Relaxed structures: amorphous SiO2/HfO2 with an oxide layer of 50% In and 50% P

Each slab has the added oxide between SiO2 below and HfO2 above. Learned potentials melted, quenched and relaxed it. DFT then relaxed only its middle, for up to 12 steps.

A slab (Hf24In4O112P4Si24), relaxed in r2SCAN:
168
Lattice="10.5 0 0 0 10.5 0 0 0 30" pbc="T T F"
O 10.183 8.895 5.291
O 0.717 1.18 5.514
O 10.373 3.712 5.64
O 9.416 6.224 5.562
O 7.665 4.291 5.912
O 4.187 0.811 6.009
Si 0.645 10.102 5.986
O 5.076 3.48 6.054
Si 9.2 7.764 6.057
O 7.568 8.087 6.111
O 2.205 9.547 6.142
O 2.51 2.918 6.191
Si 9.216 4.729 6.216
Si 0.905 2.618 6.317
O 4.89 8.663 6.464
Si 3.995 2.358 6.583
O 5.842 6.102 6.621
Si 6.223 4.49 6.66
Si 3.746 9.859 6.683
Si 6.169 7.696 6.92
O 10.27 10.38 7.319
O 9.73 7.758 7.592
O 9.373 4.705 7.846
O 0.59 2.769 7.937
O 4.166 2.169 8.203
O 6.368 3.982 8.188
Si 9.988 9.17 8.333
O 3.679 10.112 8.303
O 6.127 0.39 8.485
O 6.428 7.874 8.543
Si 10.389 3.931 8.859
Si 4.596 0.791 8.966
O 1.084 5.027 8.951
O 3.866 5.328 8.967
O 0.977 9.071 8.954
O 8.571 9.499 9.01
Si 5.313 4.58 9.333
Si 7.49 0.158 9.415
O 8.277 1.558 9.639
Si 2.384 5.486 9.755
Si 6.551 7.22 10.005
O 6.283 5.659 10.08
O 2.052 6.996 10.208
O 9.916 3.374 10.281
Si 1.523 8.516 10.436
O 4.48 0.913 10.535
O 4.939 3.551 10.508
Si 9.278 1.993 10.848
O 7.953 7.635 10.762
O 7.102 10.23 10.942
O 2.446 4.428 10.986
O 5.663 8.044 11.137
O 2.835 9.19 11.144
O 10.306 0.855 11.3
O 0.338 8.842 11.538
Si 7.086 8.771 11.61
Si 3.813 3.932 11.662
Si 4.633 1.321 12.081
O 8.484 2.407 12.21
O 6.124 1.875 12.4
O 3.628 2.533 12.449
O 4.349 5.178 12.487
Si 0.178 10.227 12.478
Si 2.967 9.623 12.713
O 4.324 0.002 12.932
O 1.692 0.059 13.002
O 7.445 8.863 13.141
P 7.353 2.263 13.251
In 6.096 5.498 13.268
O 9.707 10.213 13.713
O 7.156 3.693 13.779
O 3.05 8.431 13.803
O 5.504 7.55 14.129
O 7.718 6.391 14.178
O 7.555 1.292 14.349
Si 7.13 7.903 14.399
Si 4.035 7.751 14.881
O 3.406 6.23 15.114
O 5.545 5.045 15.283
O 9.71 4.364 15.418
In 8.932 0.23 15.615
O 3.425 3.81 15.814
In 7.661 4.595 15.82
O 7.457 8.657 15.761
P 4.154 5.119 15.935
O 1.125 2.639 15.988
O 4.361 8.427 16.276
P 10.295 3.316 16.394
O 9.242 2.232 16.533
O 4.646 1.441 16.818
O 6.554 3.087 16.906
O 10.46 10.148 16.852
O 7.106 0.58 17.105
Hf 2.795 2.313 17.114
P 6.088 1.715 17.322
O 7.296 6.03 17.283
In 6.092 7.908 17.281
O 4.286 5.575 17.368
O 0.126 4.105 17.706
O 1.867 1.234 18.647
O 3.049 3.475 18.636
Hf 0.187 10.466 18.706
O 5.96 1.639 18.906
O 6.058 9.246 18.861
O 8.947 9.302 19.012
O 9.212 1.307 19.118
O 9.296 6.653 19.065
O 5.602 6.771 19.145
Hf 7.438 5.595 19.244
O 2.152 6.214 19.238
Hf 7.46 0.073 19.428
Hf 4.059 5.246 19.437
Hf 0.283 5.304 19.366
O 5.955 4.269 19.664
O 8.807 4.225 19.821
O 0.711 8.945 20.044
Hf 2.297 2.37 20.456
O 0.72 3.719 20.507
O 3.781 8.982 20.486
Hf 2.251 7.775 20.633
Hf 9.213 8.011 20.568
Hf 5.587 8.18 20.618
Hf 9.435 2.537 20.654
Hf 5.489 2.608 20.694
O 3.805 3.812 20.905
O 3.979 1.3 21.042
O 7.439 1.595 21.039
O 7.507 6.674 20.998
O 7.407 9.282 21.013
O 0.546 1.258 21.074
O 4.007 6.519 21.1
O 0.362 6.582 21.112
O 2.216 2.499 22.729
O 5.716 2.496 22.73
O 9.222 2.501 22.731
O 2.215 7.748 22.728
O 5.719 7.745 22.725
O 9.227 7.751 22.729
O 2.213 5.221 22.926
O 5.715 5.219 22.922
O 9.216 5.221 22.922
O 2.217 10.472 22.929
O 5.716 10.469 22.923
O 9.218 10.471 22.928
Hf 0.467 1.087 23.215
Hf 3.966 1.085 23.214
Hf 7.466 1.083 23.215
Hf 0.465 6.338 23.212
Hf 3.964 6.333 23.208
Hf 7.465 6.333 23.21
Hf 2.212 3.748 24.315
Hf 5.713 3.747 24.314
Hf 9.216 3.75 24.315
Hf 2.217 8.997 24.314
Hf 5.716 8.995 24.312
Hf 9.219 8.999 24.317
O 0.466 2.457 24.688
O 3.964 2.452 24.688
O 7.462 2.452 24.686
O 0.462 4.899 24.741
O 3.964 4.893 24.736
O 7.464 4.894 24.737
O 0.466 7.705 24.688
O 3.967 7.7 24.681
O 7.467 7.702 24.681
O 0.468 10.147 24.745
O 3.968 10.142 24.739
O 7.465 10.143 24.74

A slab (Hf24In4O112P4Si24), relaxed in r2SCAN:
168
Lattice="10.5 0 0 0 10.5 0 0 0 30" pbc="T T F"
O 1.71 0.561 5.402
O 2.025 3.406 5.529
O 8.828 3.955 5.84
O 2.77 6.049 5.792
O 9.518 6.581 5.782
O 4.935 7.755 5.905
O 2.35 8.626 5.91
O 10.242 9.147 5.876
Si 1.447 2 6.123
O 10.325 1.927 6.245
Si 1.227 9.735 6.245
O 7.623 1.511 6.35
Si 3.375 7.465 6.36
Si 2.111 4.739 6.505
O 7.717 8.217 6.456
Si 8.882 2.516 6.617
Si 9.522 5.212 6.624
Si 9.323 7.994 6.564
Si 6.15 8.318 6.876
O 0.576 4.932 7.004
O 5.924 9.937 6.969
Si 6.875 0.625 7.516
O 2.175 1.933 7.58
O 3.033 4.495 7.801
O 1.116 10.161 7.835
O 8.635 5.38 7.992
O 3.365 7.484 7.985
O 9.944 7.774 8.07
O 8.842 2.826 8.215
O 5.944 7.46 8.256
O 8.086 10.448 8.362
O 5.98 1.523 8.509
Si 1.67 0.915 8.732
Si 8.258 4.146 8.967
Si 4.543 7.228 9.075
O 6.67 3.954 9.19
Si 3.301 4.48 9.409
O 2.964 0.319 9.453
O 0.563 1.655 9.611
Si 5.769 2.685 9.669
O 4.239 3.179 9.72
Si 9.847 7.839 9.678
O 4.274 5.802 9.79
Si 8.311 10.335 9.985
O 8.609 6.921 10.163
O 4.286 8.407 10.153
O 9.593 9.362 10.155
O 9.308 3.869 10.271
O 1.96 4.496 10.259
O 0.671 7.304 10.519
Si 9.964 2.311 10.6
Si 3.498 9.803 10.563
O 8.745 1.254 10.655
O 6.977 9.79 10.706
O 6.347 2.405 11.169
O 4.607 0.149 11.321
O 2.213 9.347 11.411
O 6.557 6.201 11.625
In 0.556 4.892 11.654
Si 8.032 6.76 11.686
Si 1.519 7.957 11.827
O 0.229 2.673 11.964
Si 5.904 9.904 11.969
O 2.568 6.813 12.256
O 9.167 5.785 12.416
In 4.702 6.773 12.388
O 8.276 8.178 12.473
Si 6.705 2.122 12.721
O 5.479 8.607 12.764
O 0.402 8.361 12.915
O 6.492 0.537 12.962
O 8.199 2.135 13.42
Si 9.427 8.605 13.531
O 5.864 3.198 13.62
O 2.985 2.69 13.724
O 0.443 4.58 13.746
In 0.858 2.586 14.011
O 5.056 5.543 14.002
O 9.175 10.14 13.959
O 4.203 0.427 14.243
Hf 9.334 5.503 14.513
Si 8.376 0.926 14.566
P 5.922 4.453 14.588
P 3.216 1.504 14.68
O 7.429 4.857 14.676
O 9.303 7.518 14.749
O 1.773 0.935 14.879
O 9.552 1.752 15.432
O 7.209 0.622 15.575
O 5.415 4.073 15.949
O 3.806 1.985 16.042
In 5.316 0.167 16.054
O 10.41 5.695 16.164
O 1.04 8.698 16.185
O 0.571 3.168 16.528
P 10.16 1.991 16.898
Hf 10.088 7.622 16.901
O 8.139 8.262 17.009
O 3.696 9.812 16.985
O 0.366 0.737 17.327
Hf 4.492 3.196 17.63
Hf 1.732 9.764 17.67
O 9.134 2.377 17.946
Hf 0.9 4.854 17.907
O 6.122 9.358 18.013
O 5.503 1.446 18.082
O 2.635 3.707 18.105
O 2.199 6.315 18.169
P 7.234 8.321 18.257
O 6.541 6.952 18.449
O 6.067 4.08 18.528
O 9.86 6.222 18.47
O 0.249 8.646 18.65
O 2.775 0.98 18.737
Hf 4.43 10.271 18.942
O 2.998 8.873 19.32
O 8.087 8.69 19.459
O 0.556 3.746 19.575
Hf 2.314 2.529 19.913
O 4.3 3.083 19.913
Hf 6.429 5.496 19.855
Hf 2.782 7.024 19.916
Hf 6.237 2.29 20.002
Hf 9.438 2.495 20.124
Hf 9.692 7.463 20.05
O 7.757 3.701 20.281
O 7.94 1.143 20.44
O 4.527 6.137 20.434
O 0.748 1.338 20.52
O 4.88 0.693 20.578
O 8.111 6.281 20.57
O 0.971 6.513 20.582
O 2.716 2.307 22.166
O 6.216 2.314 22.171
O 9.71 2.311 22.16
O 2.725 7.556 22.161
O 6.231 7.562 22.165
O 9.715 7.557 22.156
O 2.721 5.028 22.362
O 6.22 5.035 22.368
O 9.72 5.029 22.358
O 2.723 10.28 22.353
O 6.221 10.284 22.36
O 9.718 10.284 22.35
Hf 0.969 0.896 22.639
Hf 7.969 0.903 22.645
Hf 0.97 6.142 22.643
Hf 7.973 6.15 22.647
Hf 4.471 0.899 22.652
Hf 4.471 6.147 22.65
Hf 9.716 3.558 23.75
Hf 2.723 8.81 23.744
Hf 6.226 8.812 23.75
Hf 9.721 8.811 23.74
Hf 2.717 3.557 23.753
Hf 6.218 3.564 23.758
O 0.961 2.262 24.114
O 4.464 2.265 24.127
O 7.969 2.269 24.123
O 0.971 7.514 24.109
O 4.476 7.515 24.12
O 7.981 7.518 24.122
O 0.968 4.705 24.177
O 4.465 4.708 24.182
O 7.97 4.713 24.178
O 0.972 9.956 24.164
O 4.471 9.956 24.174
O 7.974 9.962 24.172

A slab (Hf24In4O112P4Si24), relaxed in r2SCAN:
168
Lattice="10.5 0 0 0 10.5 0 0 0 30" pbc="T T F"
O 8.546 9.016 5.284
O 9.991 1.163 5.481
O 8.214 6.169 5.514
O 1.482 3.083 5.909
O 9.409 3.753 5.927
Si 7.879 7.685 6.048
Si 9.007 10.452 6.036
O 6.736 4.058 6.11
O 2.165 5.665 6.193
O 6.249 7.796 6.203
O 7.59 0.715 6.252
Si 10.462 2.546 6.27
Si 8.198 4.75 6.357
O 4.088 3.887 6.53
O 3.49 7.952 6.496
Si 2.477 4.132 6.677
O 5.176 10.099 6.719
Si 4.969 8.501 6.941
Si 2.273 7.023 7.091
O 0.841 7.789 7.14
Si 5.566 3.624 7.158
Si 6.334 0.602 7.271
O 9.816 9.944 7.361
O 5.664 2.043 7.471
O 8.616 7.689 7.485
O 10.492 2.224 7.853
Si 10.016 8.405 7.862
O 8.33 4.993 7.973
O 2.137 4.033 8.262
O 4.992 8.235 8.53
O 6.987 0.029 8.636
O 5.89 4.426 8.557
O 2.608 6.528 8.616
Si 7.31 4.896 9.238
Si 9.519 2.387 9.296
Si 2.159 5.194 9.397
O 10.459 8.405 9.41
O 8.133 3.356 9.598
O 9.133 0.838 9.66
O 0.618 5.315 9.884
O 7.163 6.329 9.922
Si 4.286 8.726 9.918
Si 7.743 0.101 10.091
O 2.687 8.539 10.146
O 4.428 10.369 10.053
O 10.478 2.908 10.511
Si 1.081 8.481 10.572
O 7.648 9.006 10.641
O 3.089 5.03 10.714
Si 6.85 7.584 10.955
O 5.257 7.952 10.996
Si 0.1 4.412 11.123
Si 4.279 0.82 11.35
O 7.292 1.082 11.332
O 5.083 2.204 11.273
O 0.819 9.932 11.311
O 0.795 7.362 11.649
O 9.222 5.062 11.657
O 2.742 1.142 11.862
O 6.936 3.932 12.016
Si 6.502 2.317 12.092
O 1.16 4.374 12.338
Si 2.731 4.894 12.325
O 7.253 6.729 12.322
Si 1.685 0.079 12.464
Si 7.852 5.203 12.463
O 4.896 10.428 12.57
O 3.662 3.732 12.925
O 2.897 6.201 13.253
O 2.638 9.424 13.259
O 0.718 0.742 13.62
In 1.357 7.459 13.582
O 6.404 2.023 13.678
Si 4.112 9.959 13.885
O 8.207 5.059 14.082
O 10.48 8.922 14.251
In 3.393 2.679 14.541
O 10.496 6.119 14.492
O 8.923 0.379 14.601
P 10.357 10.367 14.655
O 3.685 0.692 14.902
O 5.138 9.227 14.872
P 9.156 5.816 15.055
In 7.146 1.078 15.317
O 8.447 6.959 15.719
O 0.467 0.125 16.03
O 1.832 2.839 15.977
O 4.183 3.914 16.017
O 2.784 8.913 16.04
O 9.536 4.661 16.128
O 7.576 3.046 16.334
O 2.76 6.396 16.372
O 5.607 1.485 16.691
Hf 4.599 10.183 16.698
In 6.667 7.36 16.751
P 8.884 3.515 16.972
O 6.329 5.399 17.033
P 3.1 7.754 16.956
O 6.656 9.539 16.953
O 9.82 2.361 17.081
Hf 2.462 4.472 17.103
Hf 5.653 3.669 17.3
O 4.619 7.936 17.282
Hf 1.194 1.431 17.372
O 3.013 0.574 17.779
O 8.594 4.151 18.336
O 2.408 8.02 18.313
O 1.613 3.124 18.455
O 3.952 4.277 18.469
O 1.339 5.599 18.5
O 7.52 7.693 18.686
O 8.503 0.32 18.764
Hf 6.942 9.641 18.992
O 4.976 10.156 19.142
O 0.955 0.548 19.352
O 6.067 3.394 19.517
Hf 3.052 0.093 19.781
O 10.334 8.335 19.791
Hf 1.434 7.256 19.889
Hf 0.91 4.215 19.963
O 10.004 2.704 20.139
Hf 8.058 3.615 20.215
Hf 9.611 0.667 20.286
Hf 4.225 3.685 20.333
Hf 8.727 7.23 20.255
O 10.341 5.819 20.454
O 3.142 2.037 20.565
O 2.616 5.148 20.742
O 2.438 8.925 20.741
O 7.683 5.492 20.794
O 7.845 9.034 20.791
O 7.798 1.766 20.855
O 3.865 0.208 22.399
O 9.117 0.21 22.408
O 3.864 3.712 22.401
O 9.114 3.713 22.408
O 3.866 7.211 22.4
O 9.117 7.209 22.407
O 1.337 0.215 22.599
O 6.59 0.217 22.599
O 1.336 3.715 22.596
O 6.589 3.717 22.599
O 1.338 7.214 22.598
O 6.59 7.217 22.601
Hf 2.452 1.966 22.884
Hf 7.704 1.966 22.891
Hf 2.453 5.465 22.884
Hf 7.704 5.466 22.893
Hf 2.454 8.965 22.885
Hf 7.705 8.966 22.892
Hf 5.116 0.214 23.985
Hf 10.369 0.215 23.991
Hf 5.117 3.715 23.985
Hf 10.369 3.715 23.99
Hf 5.117 7.215 23.986
Hf 10.369 7.214 23.99
O 1.015 1.966 24.412
O 3.822 1.963 24.355
O 6.263 1.965 24.413
O 9.073 1.966 24.364
O 1.017 5.464 24.411
O 3.824 5.466 24.356
O 6.264 5.465 24.413
O 9.074 5.467 24.366
O 1.016 8.966 24.411
O 3.824 8.963 24.357
O 6.263 8.967 24.412
O 9.075 8.962 24.365

A slab (Hf24In4O112P4Si24), relaxed in r2SCAN:
168
Lattice="10.5 0 0 0 10.5 0 0 0 30" pbc="T T F"
O 1.194 2.421 5.266
O 9.444 0.815 5.625
O 1.853 4.984 5.648
O 3.773 2.955 5.691
O 1.628 7.661 5.744
O 5.391 8.342 5.9
O 7.312 9.922 5.924
O 5.031 0.62 6.04
Si 2.246 3.444 5.984
O 3.962 6.274 5.97
O 1.341 10.381 6.045
Si 0.433 1.247 6.087
O 9.752 8.802 6.214
Si 2.404 6.354 6.338
O 6.418 5.698 6.471
Si 0.856 8.887 6.482
Si 5.823 9.786 6.513
Si 8.786 10.09 6.477
Si 4.861 2.137 6.598
O 6.269 3.005 6.61
Si 5.295 6.881 6.613
Si 6.443 4.4 7.463
O 0.125 1.775 7.591
O 2.088 3.343 7.582
O 2.34 6.485 7.968
O 4.353 1.982 8.149
O 1.108 8.76 8.079
O 5.719 9.681 8.142
O 8.699 10.322 8.092
O 5.27 7.155 8.215
O 5.158 4.375 8.458
O 7.704 4.504 8.494
Si 0.986 2.712 8.571
Si 1.553 7.498 8.981
Si 5.941 8.342 9.071
O 0.121 3.906 9.218
O 7.572 8.204 9.22
Si 4.447 3.159 9.26
O 0.301 6.623 9.486
Si 8.402 9.591 9.496
O 1.561 1.722 9.696
O 3.098 3.849 9.828
Si 7.705 4.615 10.127
Si 0.069 5.199 10.195
O 2.364 8.076 10.256
O 9.773 9.418 10.343
O 5.248 8.327 10.513
O 7.406 10.426 10.493
O 5.182 2.547 10.586
O 9.042 5.307 10.709
O 6.363 5.407 10.659
O 7.675 3.129 10.789
O 2.695 0.067 11.32
Si 1.74 1.376 11.255
Si 2.625 4.149 11.344
O 1.233 4.987 11.321
Si 2.38 8.99 11.607
Si 6.393 2.689 11.68
O 0.29 0.945 11.848
Si 10.169 9.938 11.845
O 2.339 2.687 12.026
O 3.821 5.042 11.971
Si 5.442 5.287 12.017
Si 5.175 8.22 12.128
Si 7.289 10.392 12.123
O 0.892 8.95 12.311
O 6.732 1.362 12.521
O 3.619 8.479 12.524
O 6.013 3.92 12.701
O 5.576 6.746 12.712
O 6.214 9.321 12.694
O 8.779 10.02 12.691
O 0.12 5.24 14.686
O 2.187 7.015 14.835
O 7.752 7.919 15.118
O 6.098 2.578 15.32
O 7.243 4.864 15.284
O 1.3 1.781 15.525
P 1.028 6.222 15.481
O 5.301 7.789 15.828
O 4.841 4.757 15.916
O 3.748 1.244 15.953
P 6.198 3.979 15.952
In 8.698 6.139 16.052
Hf 3.792 6.476 16.08
In 0.535 3.565 16.202
P 6.742 8.256 16.203
O 0.062 7.1 16.28
O 1.883 5.232 16.366
P 2.39 1.492 16.593
O 6.674 9.75 16.622
In 5.638 1.127 16.745
O 9.284 4.097 17.057
O 6.515 3.65 17.432
O 7.252 7.306 17.37
O 2.055 0.275 17.451
O 2.365 2.808 17.453
O 3.316 7.027 17.813
Hf 8.085 3.964 18.733
O 5.717 1.21 18.826
O 9.063 5.802 18.958
O 8.294 1.886 19.192
O 0.824 8.799 19.233
O 8.658 8.991 19.218
O 0.578 1.818 19.282
O 6.159 8.803 19.335
O 1.319 5.413 19.37
O 6.592 5.366 19.361
Hf 1.839 0.109 19.473
In 2.081 3.393 19.542
Hf 7.589 7.203 19.517
Hf 2.215 7.274 19.479
Hf 7.4 0.047 19.58
O 3.256 9.198 19.888
O 4.035 3.839 20.005
O 3.131 1.454 20.253
Hf 4.974 1.97 20.627
O 8.967 3.832 20.617
O 3.835 6.816 20.61
Hf 10.228 5.478 20.717
Hf 9.811 1.959 20.794
Hf 5.2 5.258 20.774
Hf 4.896 8.658 20.813
Hf 10 8.897 20.807
O 8.757 0.165 21.085
O 8.942 7.147 21.06
O 5.972 0.137 21.187
O 0.82 0.068 21.255
O 6.174 3.501 21.299
O 0.878 3.606 21.29
O 6.273 7.106 21.264
O 0.981 7.193 21.257
O 4.986 1.862 22.911
O 10.236 1.863 22.909
O 4.984 5.365 22.91
O 10.235 5.365 22.908
O 4.984 8.862 22.908
O 10.235 8.865 22.908
O 2.264 1.856 23.105
O 7.513 1.857 23.106
O 2.263 5.355 23.105
O 7.514 5.355 23.107
O 2.263 8.856 23.105
O 7.513 8.856 23.105
Hf 1.15 0.106 23.394
Hf 6.4 0.105 23.393
Hf 1.151 3.606 23.393
Hf 6.401 3.607 23.395
Hf 1.151 7.106 23.391
Hf 6.401 7.106 23.393
Hf 3.736 1.855 24.495
Hf 8.987 1.857 24.495
Hf 3.735 5.355 24.494
Hf 8.987 5.356 24.493
Hf 3.736 8.854 24.493
Hf 8.986 8.856 24.494
O 2.591 0.105 24.919
O 5.032 0.108 24.866
O 7.841 0.106 24.918
O 10.282 0.111 24.867
O 2.59 3.605 24.92
O 5.031 3.61 24.866
O 7.841 3.606 24.922
O 10.282 3.611 24.864
O 2.591 7.104 24.918
O 5.031 7.11 24.866
O 7.842 7.106 24.919
O 10.282 7.111 24.864

A slab (Hf24In4O112P4Si24), relaxed in r2SCAN:
168
Lattice="10.5 0 0 0 10.5 0 0 0 30" pbc="T T F"
O 4.05 3.231 5.361
O 6.595 4.036 5.434
O 1.349 4.02 5.614
O 7.47 6.649 5.625
O 6.12 1.372 5.771
O 3.249 5.728 5.844
O 5.039 7.69 5.779
Si 5.555 2.891 5.946
O 9.084 4.483 6.032
O 6.96 9.418 5.981
Si 2.902 4.169 6.094
Si 7.578 5.099 6.198
Si 6.583 7.89 6.261
O 8.576 0.774 6.452
Si 0.034 3.964 6.598
Si 3.808 7.034 6.608
Si 7.029 0.372 6.707
O 2.605 8.134 6.718
O 0.008 2.388 6.986
O 0.534 10.145 6.95
Si 9.966 0.881 7.263
O 5.448 2.96 7.552
Si 1.488 8.949 7.604
O 2.979 3.756 7.685
O 6.995 5.216 7.734
O 0.316 5.029 7.79
O 6.71 7.757 7.885
O 4.504 6.445 7.982
O 0.514 7.755 8.16
O 6.599 0.377 8.331
Si 4.164 3.02 8.509
Si 6.077 6.374 8.452
O 2.411 9.719 8.69
O 9.461 0.794 8.792
Si 0.559 6.25 8.801
O 3.743 1.508 8.918
O 1.991 6.01 9.517
Si 2.685 0.523 9.62
O 1.327 1.348 9.803
O 4.413 3.892 9.787
O 9.882 6.16 9.901
O 5.2 9.47 9.888
Si 6.463 10.498 9.911
O 5.96 6.042 10.046
Si 10.279 1.142 10.177
O 7.695 9.688 10.58
O 9.932 2.612 10.833
Si 4.997 4.954 10.812
O 3.037 7.987 10.812
O 6.171 1.354 10.883
Si 2.464 6.503 10.988
O 3.231 0.014 11.067
Si 4.122 9.146 11.05
O 10.094 10.379 11.165
O 3.708 5.617 11.545
Si 10.003 6.417 11.489
Si 8.858 9.434 11.711
O 5.856 4.013 11.788
O 9.289 7.833 11.8
O 1.099 6.449 11.896
Si 6.362 2.496 12.044
Si 9.38 3.345 12.161
O 9.294 5.051 12.171
O 5.048 8.696 12.292
O 7.92 2.696 12.355
O 8.464 9.932 13.152
O 5.648 2.119 13.502
O 10.107 3.142 13.579
Si 4.922 8.983 13.869
O 3.365 9.562 13.871
O 1.45 0.701 14.137
O 5.822 10.131 14.421
In 8.847 4.801 14.7
O 5.194 7.592 14.707
O 6.797 3.949 14.797
P 5.965 2.69 14.937
P 2.458 10.329 14.871
O 7.707 6.474 15.034
In 7.731 10.196 15.003
O 0.28 5.569 15.073
In 0.171 1.928 15.242
O 6.84 1.668 15.747
O 4.687 2.913 15.748
Si 6.449 7.184 15.682
O 1.818 9.211 15.685
O 3.309 0.708 15.792
O 9.524 0.182 15.918
O 1.933 3.803 15.894
O 9.278 3.237 16.058
P 1.343 5.241 16.102
O 2.435 6.339 16.127
O 6.975 8.584 16.398
O 5.661 6.354 16.95
Hf 3.082 2.34 16.995
Hf 2.6 8.094 17.236
O 1.114 1.564 17.297
Hf 7.934 2.735 17.358
O 0.737 5.258 17.529
O 6.422 4.095 17.702
O 4.378 8.831 17.849
Hf 10.069 10.111 17.789
O 0.983 8.811 18.07
O 8.302 1.004 18.226
P 6.245 5.531 18.168
Hf 6.296 8.965 18.345
O 7.509 6.319 18.515
O 3.464 1.146 18.646
O 8.578 8.924 18.618
O 2.919 3.761 18.727
O 8.846 3.777 18.677
O 2.728 6.973 18.94
O 5.199 5.441 19.324
Hf 1.46 5.405 19.37
In 1.4 1.884 19.468
O 6.228 0.042 19.576
O 10.358 0.484 19.659
O 5.994 7.857 19.944
O 10.247 6.24 19.998
Hf 8.554 7.321 20.149
Hf 8.371 0.451 20.22
O 0.642 3.692 20.188
Hf 4.416 0.659 20.37
Hf 4.148 3.83 20.42
Hf 4.096 7.444 20.402
O 5.423 2.412 20.469
Hf 9.191 4.085 20.516
O 3.442 9.262 20.801
O 2.896 2.153 20.972
O 8.267 2.283 20.969
O 2.996 5.606 20.963
O 7.92 5.614 21.01
O 8.211 9.12 21.052
O 4.15 0.444 22.624
O 9.399 0.445 22.617
O 4.148 3.941 22.625
O 9.397 3.942 22.619
O 4.145 7.439 22.618
O 9.395 7.44 22.613
O 1.62 0.444 22.818
O 6.867 0.44 22.815
O 1.618 3.942 22.819
O 6.867 3.939 22.817
O 1.614 7.442 22.808
O 6.865 7.441 22.807
Hf 2.734 2.193 23.109
Hf 7.983 2.191 23.102
Hf 2.731 5.693 23.102
Hf 7.981 5.691 23.096
Hf 2.731 9.191 23.1
Hf 7.981 9.19 23.094
Hf 0.145 0.44 24.205
Hf 5.396 0.438 24.209
Hf 0.142 3.941 24.207
Hf 5.395 3.94 24.21
Hf 0.142 7.441 24.2
Hf 5.394 7.438 24.202
O 1.288 2.192 24.632
O 4.097 2.194 24.588
O 6.54 2.188 24.628
O 9.346 2.193 24.579
O 1.287 5.694 24.626
O 4.096 5.694 24.58
O 6.539 5.692 24.624
O 9.344 5.696 24.575
O 1.289 9.188 24.624
O 4.098 9.189 24.575
O 6.541 9.187 24.624
O 9.346 9.192 24.57
